Relaxed structures from a DFT study of an adlayer of atomic B on Cu(111)

They can include metastable forms and reference structures, such as a clean host or a free molecule. Learned potentials proposed many of the starting structures, and made any amorphous part.

A slab (BCu64), relaxed in rev-vdW-DF2 with the first 32 atoms held:
65
Lattice="10.2041 0 0 -5.102 8.837 0 0 0 22.5" pbc="T T F"
Cu 1.276 0.736 6
Cu 3.826 0.736 6
Cu 6.378 0.736 6
Cu 8.929 0.736 6
Cu 0 2.946 6
Cu 2.551 2.946 6
Cu 5.102 2.946 6
Cu 7.653 2.946 6
Cu -1.276 5.155 6
Cu 1.275 5.155 6
Cu 3.826 5.155 6
Cu 6.378 5.155 6
Cu -2.551 7.364 6
Cu 0 7.364 6
Cu 2.551 7.364 6
Cu 5.102 7.364 6
Cu 0 0 8.083
Cu 2.551 0 8.083
Cu 5.102 0 8.083
Cu 7.653 0 8.083
Cu -1.276 2.209 8.083
Cu 1.275 2.209 8.083
Cu 3.826 2.209 8.083
Cu 6.378 2.209 8.083
Cu -2.551 4.418 8.083
Cu 0 4.418 8.083
Cu 2.551 4.418 8.083
Cu 5.102 4.418 8.083
Cu -3.827 6.628 8.083
Cu -1.276 6.628 8.083
Cu 1.276 6.628 8.083
Cu 3.826 6.628 8.083
Cu -0.025 1.476 10.149
Cu 1.278 3.718 10.106
Cu 3.796 3.724 10.139
Cu 6.317 3.711 10.108
Cu 2.52 5.938 10.146
Cu 5.067 5.936 10.148
Cu 2.521 1.49 10.156
Cu 5.068 1.487 10.156
Cu 7.617 1.478 10.159
Cu -1.303 3.664 10.155
Cu -2.561 5.869 10.182
Cu -0.051 5.877 10.185
Cu -3.847 8.101 10.156
Cu -1.307 8.099 10.16
Cu 1.231 8.104 10.159
Cu 3.789 8.156 10.186
Cu 1.285 0.706 12.219
Cu 3.788 0.709 12.227
Cu 6.288 0.712 12.219
Cu 0.251 2.947 12.158
Cu 2.602 2.963 12.22
Cu 4.97 2.965 12.219
Cu 7.32 2.959 12.173
Cu 1.283 5.203 12.212
Cu 3.783 5.218 12.217
Cu 6.286 5.206 12.21
Cu -2.573 7.322 12.223
Cu -0.058 7.326 12.224
Cu 2.523 7.435 12.223
Cu 5.046 7.437 12.223
Cu 8.884 0.972 12.364
Cu -1.309 4.971 12.385
B -1.311 2.982 13.204

A slab (BCu64), relaxed in rev-vdW-DF2 with the first 32 atoms held:
65
Lattice="10.2041 0 0 -5.102 8.837 0 0 0 22.5" pbc="T T F"
Cu 1.276 0.736 6
Cu 3.826 0.736 6
Cu 6.378 0.736 6
Cu 8.929 0.736 6
Cu 0 2.946 6
Cu 2.551 2.946 6
Cu 5.102 2.946 6
Cu 7.653 2.946 6
Cu -1.276 5.155 6
Cu 1.275 5.155 6
Cu 3.826 5.155 6
Cu 6.378 5.155 6
Cu -2.551 7.364 6
Cu 0 7.364 6
Cu 2.551 7.364 6
Cu 5.102 7.364 6
Cu 0 0 8.083
Cu 2.551 0 8.083
Cu 5.102 0 8.083
Cu 7.653 0 8.083
Cu -1.276 2.209 8.083
Cu 1.275 2.209 8.083
Cu 3.826 2.209 8.083
Cu 6.378 2.209 8.083
Cu -2.551 4.418 8.083
Cu 0 4.418 8.083
Cu 2.551 4.418 8.083
Cu 5.102 4.418 8.083
Cu -3.827 6.628 8.083
Cu -1.276 6.628 8.083
Cu 1.276 6.628 8.083
Cu 3.826 6.628 8.083
Cu 7.617 1.488 10.147
Cu 6.343 3.702 10.148
Cu -2.585 5.911 10.148
Cu -0.031 5.915 10.147
Cu 2.522 5.907 10.15
Cu 5.069 5.91 10.143
Cu -0.031 1.491 10.155
Cu 2.522 1.489 10.151
Cu 5.068 1.495 10.153
Cu -1.31 3.702 10.151
Cu 1.244 3.699 10.155
Cu 3.794 3.698 10.153
Cu -3.857 8.12 10.154
Cu -1.312 8.119 10.152
Cu 1.248 8.116 10.153
Cu 3.799 8.117 10.151
Cu 1.242 0.789 12.213
Cu 3.788 0.759 12.212
Cu 6.332 0.76 12.211
Cu 8.875 0.786 12.214
Cu 2.488 2.947 12.213
Cu -0.045 2.971 12.224
Cu 5.057 2.968 12.228
Cu 7.625 2.952 12.212
Cu 3.687 5.118 12.244
Cu 6.415 5.135 12.232
Cu -1.296 5.176 12.212
Cu 1.204 5.175 12.214
Cu -2.591 7.392 12.226
Cu -0.043 7.392 12.211
Cu 2.511 7.386 12.228
Cu 5.066 7.5 12.247
B 5.047 5.918 13.343

A slab (BCu64), relaxed in rev-vdW-DF2 with the first 32 atoms held:
65
Lattice="10.2041 0 0 -5.102 8.837 0 0 0 22.5" pbc="T T F"
Cu 1.276 0.736 6
Cu 3.826 0.736 6
Cu 6.378 0.736 6
Cu 8.929 0.736 6
Cu 0 2.946 6
Cu 2.551 2.946 6
Cu 5.102 2.946 6
Cu 7.653 2.946 6
Cu -1.276 5.155 6
Cu 1.275 5.155 6
Cu 3.826 5.155 6
Cu 6.378 5.155 6
Cu -2.551 7.364 6
Cu 0 7.364 6
Cu 2.551 7.364 6
Cu 5.102 7.364 6
Cu 0 0 8.083
Cu 2.551 0 8.083
Cu 5.102 0 8.083
Cu 7.653 0 8.083
Cu -1.276 2.209 8.083
Cu 1.275 2.209 8.083
Cu 3.826 2.209 8.083
Cu 6.378 2.209 8.083
Cu -2.551 4.418 8.083
Cu 0 4.418 8.083
Cu 2.551 4.418 8.083
Cu 5.102 4.418 8.083
Cu -3.827 6.628 8.083
Cu -1.276 6.628 8.083
Cu 1.276 6.628 8.083
Cu 3.826 6.628 8.083
Cu -0.04 1.504 10.145
Cu 2.508 1.498 10.145
Cu 5.061 1.496 10.148
Cu 1.233 3.706 10.142
Cu 3.783 3.706 10.145
Cu 2.504 5.909 10.143
Cu 7.613 1.493 10.154
Cu -1.319 3.706 10.159
Cu 6.338 3.704 10.156
Cu -2.594 5.916 10.156
Cu -0.042 5.917 10.159
Cu 5.056 5.922 10.158
Cu -3.876 8.126 10.158
Cu -1.313 8.124 10.156
Cu 1.239 8.126 10.154
Cu 3.776 8.13 10.152
Cu 1.236 0.776 12.211
Cu 3.751 0.775 12.211
Cu 8.939 0.825 12.243
Cu -0.042 2.999 12.211
Cu 2.494 2.978 12.214
Cu 5.031 2.992 12.211
Cu 7.596 2.989 12.234
Cu -1.339 5.193 12.215
Cu 1.209 5.163 12.211
Cu 3.773 5.167 12.21
Cu 6.32 5.192 12.216
Cu 2.482 7.306 12.24
Cu -2.611 7.396 12.216
Cu -0.064 7.394 12.235
Cu 5.037 7.402 12.237
Cu 6.26 0.806 12.251
B 7.613 0.016 13.388

A slab (BCu64), relaxed in rev-vdW-DF2 with the first 32 atoms held:
65
Lattice="10.2041 0 0 -5.102 8.837 0 0 0 22.5" pbc="T T F"
Cu 1.276 0.736 6
Cu 3.826 0.736 6
Cu 6.378 0.736 6
Cu 8.929 0.736 6
Cu 0 2.946 6
Cu 2.551 2.946 6
Cu 5.102 2.946 6
Cu 7.653 2.946 6
Cu -1.276 5.155 6
Cu 1.275 5.155 6
Cu 3.826 5.155 6
Cu 6.378 5.155 6
Cu -2.551 7.364 6
Cu 0 7.364 6
Cu 2.551 7.364 6
Cu 5.102 7.364 6
Cu 0 0 8.083
Cu 2.551 0 8.083
Cu 5.102 0 8.083
Cu 7.653 0 8.083
Cu -1.276 2.209 8.083
Cu 1.275 2.209 8.083
Cu 3.826 2.209 8.083
Cu 6.378 2.209 8.083
Cu -2.551 4.418 8.083
Cu 0 4.418 8.083
Cu 2.551 4.418 8.083
Cu 5.102 4.418 8.083
Cu -3.827 6.628 8.083
Cu -1.276 6.628 8.083
Cu 1.276 6.628 8.083
Cu 3.826 6.628 8.083
Cu -0.037 1.495 10.15
Cu -1.311 3.703 10.143
Cu 1.238 3.704 10.149
Cu 3.792 3.707 10.147
Cu -3.865 8.118 10.148
Cu 2.515 1.494 10.152
Cu 5.069 1.492 10.155
Cu 7.618 1.49 10.153
Cu 6.347 3.7 10.151
Cu -2.581 5.91 10.151
Cu -0.032 5.913 10.153
Cu 2.513 5.911 10.153
Cu 5.073 5.908 10.154
Cu -1.308 8.12 10.155
Cu 1.245 8.118 10.151
Cu 3.791 8.124 10.153
Cu 1.243 0.747 12.213
Cu 6.311 0.739 12.213
Cu 3.778 0.765 12.225
Cu 8.88 0.759 12.228
Cu 0.03 2.93 12.238
Cu 7.509 2.907 12.245
Cu 2.526 2.969 12.213
Cu 5.027 2.968 12.215
Cu 1.233 5.186 12.227
Cu 3.782 5.185 12.213
Cu 6.338 5.178 12.231
Cu -1.312 5.299 12.246
Cu -2.608 7.418 12.215
Cu -0.035 7.421 12.213
Cu 2.51 7.388 12.212
Cu 5.055 7.389 12.213
B -1.341 3.72 13.343

A slab (B4Cu64), relaxed in rev-vdW-DF2 with the first 32 atoms held:
68
Lattice="10.2041 0 0 -5.102 8.837 0 0 0 22.5" pbc="T T F"
Cu 1.276 0.736 6
Cu 3.826 0.736 6
Cu 6.378 0.736 6
Cu 8.929 0.736 6
Cu 0 2.946 6
Cu 2.551 2.946 6
Cu 5.102 2.946 6
Cu 7.653 2.946 6
Cu -1.276 5.155 6
Cu 1.275 5.155 6
Cu 3.826 5.155 6
Cu 6.378 5.155 6
Cu -2.551 7.364 6
Cu 0 7.364 6
Cu 2.551 7.364 6
Cu 5.102 7.364 6
Cu 0 0 8.083
Cu 2.551 0 8.083
Cu 5.102 0 8.083
Cu 7.653 0 8.083
Cu -1.276 2.209 8.083
Cu 1.275 2.209 8.083
Cu 3.826 2.209 8.083
Cu 6.378 2.209 8.083
Cu -2.551 4.418 8.083
Cu 0 4.418 8.083
Cu 2.551 4.418 8.083
Cu 5.102 4.418 8.083
Cu -3.827 6.628 8.083
Cu -1.276 6.628 8.083
Cu 1.276 6.628 8.083
Cu 3.826 6.628 8.083
Cu 5.083 1.444 10.11
Cu 6.332 3.627 10.054
Cu 5.013 5.942 10.087
Cu -2.526 5.958 10.054
Cu -1.26 8.131 10.11
Cu -0.043 1.514 10.172
Cu 2.526 1.487 10.158
Cu 7.634 1.519 10.217
Cu 1.218 3.698 10.172
Cu 3.79 3.723 10.177
Cu -0.05 5.885 10.217
Cu 2.538 5.879 10.223
Cu -3.88 8.111 10.177
Cu 1.29 8.092 10.156
Cu 3.831 8.118 10.223
Cu -1.377 3.74 10.274
Cu 6.369 5.159 11.796
Cu 4.996 2.798 12.133
Cu -2.476 7.53 12.133
Cu 6.379 0.701 12.216
Cu 1.215 0.798 12.216
Cu 3.799 0.752 12.185
Cu 2.467 2.967 12.216
Cu 0.032 7.38 12.216
Cu 8.903 0.762 12.259
Cu -0.109 3.009 12.27
Cu 1.241 5.164 12.259
Cu 2.609 7.33 12.27
Cu 7.506 2.991 12.589
Cu 3.888 5.086 12.555
Cu -1.388 5.259 12.589
Cu 5.193 7.345 12.555
B 5.65 3.99 13.513
B -3.181 6.368 13.513
B 7.087 4.746 13.816
B 5.588 5.611 13.802

A slab (B4Cu64), relaxed in rev-vdW-DF2 with the first 32 atoms held:
68
Lattice="10.2041 0 0 -5.102 8.837 0 0 0 22.5" pbc="T T F"
Cu 1.276 0.736 6
Cu 3.826 0.736 6
Cu 6.378 0.736 6
Cu 8.929 0.736 6
Cu 0 2.946 6
Cu 2.551 2.946 6
Cu 5.102 2.946 6
Cu 7.653 2.946 6
Cu -1.276 5.155 6
Cu 1.275 5.155 6
Cu 3.826 5.155 6
Cu 6.378 5.155 6
Cu -2.551 7.364 6
Cu 0 7.364 6
Cu 2.551 7.364 6
Cu 5.102 7.364 6
Cu 0 0 8.083
Cu 2.551 0 8.083
Cu 5.102 0 8.083
Cu 7.653 0 8.083
Cu -1.276 2.209 8.083
Cu 1.275 2.209 8.083
Cu 3.826 2.209 8.083
Cu 6.378 2.209 8.083
Cu -2.551 4.418 8.083
Cu 0 4.418 8.083
Cu 2.551 4.418 8.083
Cu 5.102 4.418 8.083
Cu -3.827 6.628 8.083
Cu -1.276 6.628 8.083
Cu 1.276 6.628 8.083
Cu 3.826 6.628 8.083
Cu -0.009 1.47 10.142
Cu 7.634 1.469 10.145
Cu -1.329 3.675 10.085
Cu 6.343 3.714 10.146
Cu -2.586 5.933 10.142
Cu 5.08 5.925 10.145
Cu 3.816 8.117 10.148
Cu 2.529 1.491 10.179
Cu 5.067 1.487 10.167
Cu 1.246 3.691 10.155
Cu 3.793 3.707 10.152
Cu -0.036 5.907 10.156
Cu 2.515 5.907 10.151
Cu -3.814 8.141 10.236
Cu -1.299 8.124 10.184
Cu 1.247 8.11 10.157
Cu -0.2 2.934 12.141
Cu -1.434 5.051 12.138
Cu 8.885 0.729 12.224
Cu 6.345 0.761 12.211
Cu 7.526 2.914 12.182
Cu 5.062 2.981 12.215
Cu 3.813 5.213 12.21
Cu 6.304 5.193 12.23
Cu 2.552 7.404 12.2
Cu 5.092 7.408 12.226
Cu 3.8 0.775 12.261
Cu 2.577 3.013 12.271
Cu 1.28 5.21 12.255
Cu 0.038 7.437 12.284
Cu 1.255 0.804 12.398
Cu -2.539 7.387 12.396
B 1.148 2.435 13.573
B -1.183 6.473 13.564
B 0.655 3.919 13.911
B -0.146 5.306 13.905

A slab (B4Cu64), relaxed in rev-vdW-DF2 with the first 32 atoms held:
68
Lattice="10.2041 0 0 -5.102 8.837 0 0 0 22.5" pbc="T T F"
Cu 1.276 0.736 6
Cu 3.826 0.736 6
Cu 6.378 0.736 6
Cu 8.929 0.736 6
Cu 0 2.946 6
Cu 2.551 2.946 6
Cu 5.102 2.946 6
Cu 7.653 2.946 6
Cu -1.276 5.155 6
Cu 1.275 5.155 6
Cu 3.826 5.155 6
Cu 6.378 5.155 6
Cu -2.551 7.364 6
Cu 0 7.364 6
Cu 2.551 7.364 6
Cu 5.102 7.364 6
Cu 0 0 8.083
Cu 2.551 0 8.083
Cu 5.102 0 8.083
Cu 7.653 0 8.083
Cu -1.276 2.209 8.083
Cu 1.275 2.209 8.083
Cu 3.826 2.209 8.083
Cu 6.378 2.209 8.083
Cu -2.551 4.418 8.083
Cu 0 4.418 8.083
Cu 2.551 4.418 8.083
Cu 5.102 4.418 8.083
Cu -3.827 6.628 8.083
Cu -1.276 6.628 8.083
Cu 1.276 6.628 8.083
Cu 3.826 6.628 8.083
Cu 5.067 1.493 10.147
Cu 7.629 1.485 10.134
Cu 6.345 3.693 10.139
Cu -1.301 8.123 10.139
Cu 1.253 8.115 10.134
Cu 3.804 8.114 10.139
Cu -0.011 1.481 10.169
Cu 2.52 1.489 10.158
Cu -1.31 3.709 10.159
Cu 1.25 3.697 10.158
Cu 3.797 3.701 10.158
Cu -2.6 5.92 10.171
Cu -0.041 5.908 10.159
Cu 2.538 5.897 10.169
Cu 5.073 5.903 10.152
Cu -3.851 8.12 10.152
Cu 3.808 0.798 12.22
Cu 6.339 0.758 12.206
Cu 8.878 0.785 12.207
Cu 5.039 2.93 12.22
Cu 7.632 2.918 12.195
Cu -0.048 2.992 12.214
Cu 2.491 2.98 12.211
Cu 6.341 5.02 12.239
Cu 1.211 5.173 12.214
Cu 0.013 7.396 12.195
Cu 2.484 7.383 12.207
Cu 4.965 7.443 12.183
Cu -2.452 7.463 12.239
Cu 1.257 0.812 12.311
Cu 3.751 5.133 12.311
Cu -1.348 5.197 12.253
B -3.579 6.485 13.592
B 5.065 5.83 13.694
B -3.792 8.162 13.694
B 5.335 7.23 14.407

A slab (B4Cu64), relaxed in rev-vdW-DF2 with the first 32 atoms held:
68
Lattice="10.2041 0 0 -5.102 8.837 0 0 0 22.5" pbc="T T F"
Cu 1.276 0.736 6
Cu 3.826 0.736 6
Cu 6.378 0.736 6
Cu 8.929 0.736 6
Cu 0 2.946 6
Cu 2.551 2.946 6
Cu 5.102 2.946 6
Cu 7.653 2.946 6
Cu -1.276 5.155 6
Cu 1.275 5.155 6
Cu 3.826 5.155 6
Cu 6.378 5.155 6
Cu -2.551 7.364 6
Cu 0 7.364 6
Cu 2.551 7.364 6
Cu 5.102 7.364 6
Cu 0 0 8.083
Cu 2.551 0 8.083
Cu 5.102 0 8.083
Cu 7.653 0 8.083
Cu -1.276 2.209 8.083
Cu 1.275 2.209 8.083
Cu 3.826 2.209 8.083
Cu 6.378 2.209 8.083
Cu -2.551 4.418 8.083
Cu 0 4.418 8.083
Cu 2.551 4.418 8.083
Cu 5.102 4.418 8.083
Cu -3.827 6.628 8.083
Cu -1.276 6.628 8.083
Cu 1.276 6.628 8.083
Cu 3.826 6.628 8.083
Cu 5.027 1.539 10.054
Cu 7.685 1.524 10.099
Cu 3.759 3.709 10.114
Cu 2.508 5.866 10.114
Cu 1.266 8.049 10.056
Cu -0.044 1.466 10.216
Cu 2.542 1.465 10.22
Cu -1.338 3.704 10.219
Cu 1.203 3.673 10.158
Cu 6.37 3.694 10.18
Cu -2.569 5.933 10.169
Cu -0.045 5.935 10.217
Cu 5.069 5.909 10.159
Cu -3.828 8.12 10.17
Cu 3.805 8.141 10.172
Cu -1.233 8.161 10.286
Cu 6.303 0.739 11.807
Cu 2.579 7.222 12.137
Cu 2.44 2.961 12.224
Cu 4.952 3.113 12.151
Cu 1.195 5.114 12.22
Cu 3.774 5.171 12.202
Cu 6.361 5.225 12.218
Cu 5.109 7.389 12.22
Cu 1.227 0.747 12.256
Cu -0.145 2.91 12.26
Cu -1.329 5.179 12.251
Cu -2.519 7.429 12.267
Cu 8.786 0.67 12.568
Cu 3.857 0.84 12.611
Cu 7.482 2.936 12.569
Cu 0.064 7.394 12.603
B 5.604 1.932 13.543
B 1.963 8.413 13.536
B 5.603 0.307 13.817
B 7.066 1.2 13.805

A slab (B6Cu64), relaxed in rev-vdW-DF2 with the first 32 atoms held:
70
Lattice="10.2041 0 0 -5.102 8.837 0 0 0 22.5" pbc="T T F"
Cu 1.276 0.736 6
Cu 3.826 0.736 6
Cu 6.378 0.736 6
Cu 8.929 0.736 6
Cu 0 2.946 6
Cu 2.551 2.946 6
Cu 5.102 2.946 6
Cu 7.653 2.946 6
Cu -1.276 5.155 6
Cu 1.275 5.155 6
Cu 3.826 5.155 6
Cu 6.378 5.155 6
Cu -2.551 7.364 6
Cu 0 7.364 6
Cu 2.551 7.364 6
Cu 5.102 7.364 6
Cu 0 0 8.083
Cu 2.551 0 8.083
Cu 5.102 0 8.083
Cu 7.653 0 8.083
Cu -1.276 2.209 8.083
Cu 1.275 2.209 8.083
Cu 3.826 2.209 8.083
Cu 6.378 2.209 8.083
Cu -2.551 4.418 8.083
Cu 0 4.418 8.083
Cu 2.551 4.418 8.083
Cu 5.102 4.418 8.083
Cu -3.827 6.628 8.083
Cu -1.276 6.628 8.083
Cu 1.276 6.628 8.083
Cu 3.826 6.628 8.083
Cu 7.642 1.497 10.129
Cu -0.032 5.863 10.105
Cu 5.067 5.912 10.15
Cu -1.345 8.125 10.102
Cu 1.283 8.121 10.098
Cu -0.029 1.536 10.165
Cu 2.513 1.489 10.152
Cu 5.077 1.462 10.188
Cu -1.308 3.702 10.163
Cu 1.253 3.703 10.169
Cu 3.814 3.669 10.189
Cu 6.328 3.678 10.193
Cu -2.599 5.919 10.161
Cu 2.524 5.919 10.183
Cu -3.853 8.118 10.198
Cu 3.792 8.122 10.187
Cu -0.046 7.367 11.955
Cu 1.166 0.801 12.215
Cu 6.533 0.758 12.201
Cu 8.966 0.806 12.218
Cu 7.603 2.947 12.192
Cu 2.504 2.955 12.224
Cu -1.528 5.133 12.219
Cu 3.84 5.119 12.213
Cu 6.242 5.112 12.222
Cu 5.053 7.371 12.239
Cu 3.6 0.733 12.27
Cu 1.393 5.171 12.269
Cu 5.048 2.759 12.441
Cu -0.041 3.141 12.431
Cu -2.65 7.358 12.39
Cu 2.556 7.389 12.384
B 5.081 0.694 13.592
B -0.074 5.195 13.606
B -1.109 6.475 13.767
B 1.014 8.254 13.761
B 0.659 6.66 13.891
B -0.752 8.069 13.889

A slab (B6Cu64), relaxed in rev-vdW-DF2 with the first 32 atoms held:
70
Lattice="10.2041 0 0 -5.102 8.837 0 0 0 22.5" pbc="T T F"
Cu 1.276 0.736 6
Cu 3.826 0.736 6
Cu 6.378 0.736 6
Cu 8.929 0.736 6
Cu 0 2.946 6
Cu 2.551 2.946 6
Cu 5.102 2.946 6
Cu 7.653 2.946 6
Cu -1.276 5.155 6
Cu 1.275 5.155 6
Cu 3.826 5.155 6
Cu 6.378 5.155 6
Cu -2.551 7.364 6
Cu 0 7.364 6
Cu 2.551 7.364 6
Cu 5.102 7.364 6
Cu 0 0 8.083
Cu 2.551 0 8.083
Cu 5.102 0 8.083
Cu 7.653 0 8.083
Cu -1.276 2.209 8.083
Cu 1.275 2.209 8.083
Cu 3.826 2.209 8.083
Cu 6.378 2.209 8.083
Cu -2.551 4.418 8.083
Cu 0 4.418 8.083
Cu 2.551 4.418 8.083
Cu 5.102 4.418 8.083
Cu -3.827 6.628 8.083
Cu -1.276 6.628 8.083
Cu 1.276 6.628 8.083
Cu 3.826 6.628 8.083
Cu -0.027 1.498 10.149
Cu 7.624 1.498 10.14
Cu 6.351 3.707 10.142
Cu -2.578 5.916 10.149
Cu 5.073 5.917 10.14
Cu 3.8 8.126 10.142
Cu 2.517 1.493 10.171
Cu 5.059 1.492 10.156
Cu -1.297 3.709 10.16
Cu 1.248 3.703 10.177
Cu 3.788 3.7 10.156
Cu -0.034 5.912 10.171
Cu 2.508 5.91 10.156
Cu -3.848 8.127 10.16
Cu -1.303 8.122 10.177
Cu 1.237 8.119 10.156
Cu 6.356 0.789 12.206
Cu 8.854 0.76 12.199
Cu 5.092 2.998 12.21
Cu 7.588 2.966 12.2
Cu 3.805 5.207 12.206
Cu 6.303 5.178 12.199
Cu 2.541 7.417 12.21
Cu 5.037 7.385 12.2
Cu 1.151 0.747 12.264
Cu 3.837 0.812 12.261
Cu -0.093 2.947 12.255
Cu 2.594 3.005 12.268
Cu -1.4 5.166 12.264
Cu 1.286 5.23 12.261
Cu -2.644 7.366 12.255
Cu 0.043 7.423 12.268
B 2.374 1.198 13.901
B 1.359 2.563 13.899
B 0.587 4.088 13.923
B -0.177 5.617 13.901
B -1.192 6.981 13.899
B -1.965 8.507 13.923

A slab (B6Cu64), relaxed in rev-vdW-DF2 with the first 32 atoms held:
70
Lattice="10.2041 0 0 -5.102 8.837 0 0 0 22.5" pbc="T T F"
Cu 1.276 0.736 6
Cu 3.826 0.736 6
Cu 6.378 0.736 6
Cu 8.929 0.736 6
Cu 0 2.946 6
Cu 2.551 2.946 6
Cu 5.102 2.946 6
Cu 7.653 2.946 6
Cu -1.276 5.155 6
Cu 1.275 5.155 6
Cu 3.826 5.155 6
Cu 6.378 5.155 6
Cu -2.551 7.364 6
Cu 0 7.364 6
Cu 2.551 7.364 6
Cu 5.102 7.364 6
Cu 0 0 8.083
Cu 2.551 0 8.083
Cu 5.102 0 8.083
Cu 7.653 0 8.083
Cu -1.276 2.209 8.083
Cu 1.275 2.209 8.083
Cu 3.826 2.209 8.083
Cu 6.378 2.209 8.083
Cu -2.551 4.418 8.083
Cu 0 4.418 8.083
Cu 2.551 4.418 8.083
Cu 5.102 4.418 8.083
Cu -3.827 6.628 8.083
Cu -1.276 6.628 8.083
Cu 1.276 6.628 8.083
Cu 3.826 6.628 8.083
Cu 3.796 3.692 10.149
Cu 2.508 5.902 10.139
Cu 5.139 5.939 10.096
Cu -1.301 8.113 10.147
Cu -0.047 1.462 10.171
Cu 2.525 1.51 10.15
Cu 5.06 1.505 10.169
Cu 7.614 1.474 10.166
Cu -1.325 3.687 10.167
Cu 1.235 3.683 10.175
Cu 6.325 3.697 10.188
Cu -2.557 5.906 10.156
Cu -0.008 5.892 10.154
Cu -3.839 8.135 10.16
Cu 1.258 8.101 10.173
Cu 3.79 8.083 10.193
Cu 3.906 5.281 12.015
Cu 3.749 0.723 12.207
Cu 6.286 0.747 12.209
Cu 1.239 0.816 12.204
Cu -0.1 2.932 12.218
Cu -1.261 5.146 12.206
Cu -2.583 7.381 12.247
Cu -0.087 7.371 12.218
Cu 8.829 0.749 12.263
Cu 2.456 2.937 12.306
Cu 7.573 2.923 12.252
Cu 1.201 5.133 12.32
Cu 6.504 5.153 12.282
Cu 5.14 7.553 12.273
Cu 4.996 2.876 12.392
Cu 2.393 7.418 12.397
B 3.466 3.972 13.668
B 5.183 4.391 13.689
B 2.563 5.66 13.677
B 5.348 6.093 13.682
B 3.831 6.861 13.703
B 4.022 5.351 14.397

A slab (B6Cu64), relaxed in rev-vdW-DF2 with the first 32 atoms held:
70
Lattice="10.2041 0 0 -5.102 8.837 0 0 0 22.5" pbc="T T F"
Cu 1.276 0.736 6
Cu 3.826 0.736 6
Cu 6.378 0.736 6
Cu 8.929 0.736 6
Cu 0 2.946 6
Cu 2.551 2.946 6
Cu 5.102 2.946 6
Cu 7.653 2.946 6
Cu -1.276 5.155 6
Cu 1.275 5.155 6
Cu 3.826 5.155 6
Cu 6.378 5.155 6
Cu -2.551 7.364 6
Cu 0 7.364 6
Cu 2.551 7.364 6
Cu 5.102 7.364 6
Cu 0 0 8.083
Cu 2.551 0 8.083
Cu 5.102 0 8.083
Cu 7.653 0 8.083
Cu -1.276 2.209 8.083
Cu 1.275 2.209 8.083
Cu 3.826 2.209 8.083
Cu 6.378 2.209 8.083
Cu -2.551 4.418 8.083
Cu 0 4.418 8.083
Cu 2.551 4.418 8.083
Cu 5.102 4.418 8.083
Cu -3.827 6.628 8.083
Cu -1.276 6.628 8.083
Cu 1.276 6.628 8.083
Cu 3.826 6.628 8.083
Cu 2.527 1.487 10.146
Cu 5.049 1.503 10.136
Cu 7.643 1.499 10.144
Cu 1.24 3.702 10.128
Cu 3.802 3.695 10.146
Cu 1.247 8.095 10.143
Cu -0.039 1.478 10.171
Cu -1.31 3.693 10.154
Cu 6.361 3.688 10.173
Cu -2.587 5.913 10.191
Cu -0.027 5.914 10.153
Cu 2.526 5.922 10.171
Cu 5.077 5.899 10.165
Cu -3.846 8.119 10.166
Cu -1.289 8.111 10.173
Cu 3.785 8.124 10.189
Cu 6.31 0.773 12.056
Cu 1.241 0.762 12.218
Cu -0.011 2.978 12.208
Cu 2.483 2.985 12.193
Cu 1.242 5.146 12.207
Cu -1.311 5.175 12.181
Cu 3.788 5.171 12.217
Cu 5.097 7.367 12.224
Cu 3.684 0.777 12.282
Cu 8.984 0.751 12.333
Cu 4.996 3.049 12.282
Cu 7.694 3.05 12.292
Cu 6.335 5.18 12.272
Cu -0.069 7.274 12.29
Cu 2.566 7.307 12.334
Cu -2.594 7.389 12.274
B 6.285 2.464 13.66
B -0.269 8.785 13.66
B 7.683 1.623 13.791
B 1.159 7.996 13.79
B 2.579 8.819 13.775
B 6.222 0.823 14.208

A slab (B8Cu64), relaxed in rev-vdW-DF2 with the first 32 atoms held:
72
Lattice="10.2041 0 0 -5.102 8.837 0 0 0 22.5" pbc="T T F"
Cu 1.276 0.736 6
Cu 3.826 0.736 6
Cu 6.378 0.736 6
Cu 8.929 0.736 6
Cu 0 2.946 6
Cu 2.551 2.946 6
Cu 5.102 2.946 6
Cu 7.653 2.946 6
Cu -1.276 5.155 6
Cu 1.275 5.155 6
Cu 3.826 5.155 6
Cu 6.378 5.155 6
Cu -2.551 7.364 6
Cu 0 7.364 6
Cu 2.551 7.364 6
Cu 5.102 7.364 6
Cu 0 0 8.083
Cu 2.551 0 8.083
Cu 5.102 0 8.083
Cu 7.653 0 8.083
Cu -1.276 2.209 8.083
Cu 1.275 2.209 8.083
Cu 3.826 2.209 8.083
Cu 6.378 2.209 8.083
Cu -2.551 4.418 8.083
Cu 0 4.418 8.083
Cu 2.551 4.418 8.083
Cu 5.102 4.418 8.083
Cu -3.827 6.628 8.083
Cu -1.276 6.628 8.083
Cu 1.276 6.628 8.083
Cu 3.826 6.628 8.083
Cu -0.05 1.508 10.121
Cu 2.504 1.488 10.088
Cu -1.299 8.09 10.127
Cu 1.297 8.125 10.129
Cu 3.826 8.121 10.141
Cu 5.096 1.461 10.181
Cu 7.617 1.489 10.171
Cu -1.315 3.739 10.173
Cu 1.25 3.698 10.161
Cu 3.807 3.672 10.174
Cu 6.322 3.686 10.184
Cu -2.573 5.904 10.196
Cu -0.02 5.897 10.153
Cu 2.525 5.899 10.164
Cu 5.07 5.899 10.156
Cu -3.812 8.105 10.174
Cu 3.591 0.748 12.1
Cu 0.055 7.457 12.097
Cu 1.135 0.784 12.164
Cu 8.906 0.779 12.211
Cu 2.501 2.931 12.22
Cu -0.078 2.972 12.21
Cu 7.605 2.994 12.187
Cu 3.806 5.133 12.229
Cu 6.3 5.15 12.218
Cu 2.675 7.383 12.248
Cu 5.108 7.371 12.187
Cu 1.282 5.062 12.274
Cu 6.441 0.793 12.362
Cu 5.026 2.898 12.384
Cu -1.383 5.168 12.383
Cu -2.66 7.399 12.406
B 4.68 1.262 13.659
B 0.021 5.815 13.731
B 1.578 6.461 13.747
B -1.285 6.829 13.82
B -1.059 8.507 13.861
B 1.825 8.049 14.066
B 5.755 0.28 14.337
B 0.244 7.386 14.278
